Relaxed crystal structures

TaIr2Ge2 (Pnnm), relaxed in r2SCAN:
{"group": "Pnnm", "cell": {"a": 8.516, "b": 12.573, "c": 2.928}, "sites": [["Ta", "4g", 0.1088, 0.1303, 0], ["Ir", "4g", 0.3558, 0.4434, 0], ["Ir", "4g", 0.4184, 0.2212, 0], ["Ge", "4g", 0.1155, 0.56, 0], ["Ge", "4g", 0.2911, 0.816, 0]]}

Y2AlGe2 (P4/mbm), relaxed in r2SCAN:
{"group": "P4/mbm", "cell": {"a": 6.98, "c": 4.327}, "sites": [["Al", "2a", 0, 0, 0], ["Ge", "4g", 0.3714, 0.8714, 0], ["Y", "4h", 0.1771, 0.6771, 0.5]]}

La2AlGe2 (Cmcm), relaxed in r2SCAN:
{"group": "Cmcm", "cell": {"a": 4.501, "b": 26.488, "c": 4.23}, "sites": [["La", "4c", 0, 0.432, 0.25], ["La", "4c", 0, 0.7051, 0.25], ["Al", "4c", 0, 0.1183, 0.25], ["Ge", "4c", 0, 0.829, 0.25], ["Ge", "4c", 0, 0.0245, 0.25]]}

La2AlGe2 (Cmcm), relaxed in LDA:
{"group": "Cmcm", "cell": {"a": 4.168, "b": 25.854, "c": 4.398}, "sites": [["La", "4c", 0, 0.4303, 0.25], ["La", "4c", 0, 0.7943, 0.25], ["Al", "4c", 0, 0.1177, 0.25], ["Ge", "4c", 0, 0.6719, 0.25], ["Ge", "4c", 0, 0.0232, 0.25]]}

Y2AlGe2 (Immm), relaxed in LDA:
{"group": "Immm", "cell": {"a": 4.025, "b": 5.87, "c": 8.559}, "sites": [["Al", "2a", 0, 0, 0], ["Ge", "4h", 0, 0.2162, 0.5], ["Y", "4j", 0.5, 0, 0.2883]]}

La2AlGe2 (Amm2), relaxed in r2SCAN:
{"group": "Amm2", "cell": {"a": 4.458, "b": 4.261, "c": 26.351}, "sites": [["La", "2a", 0, 0, 0.4311], ["La", "2a", 0, 0, 0.8001], ["Al", "2a", 0, 0, 0.1204], ["Ge", "2a", 0, 0, 0.6741], ["Ge", "2a", 0, 0, 0.0259], ["La", "2b", 0.5, 0, 0.5753], ["La", "2b", 0.5, 0, 0.2082], ["Ge", "2b", 0.5, 0, 0.8879], ["Ge", "2b", 0.5, 0, 0.33], ["Al", "2b", 0.5, 0, 0.9813]]}
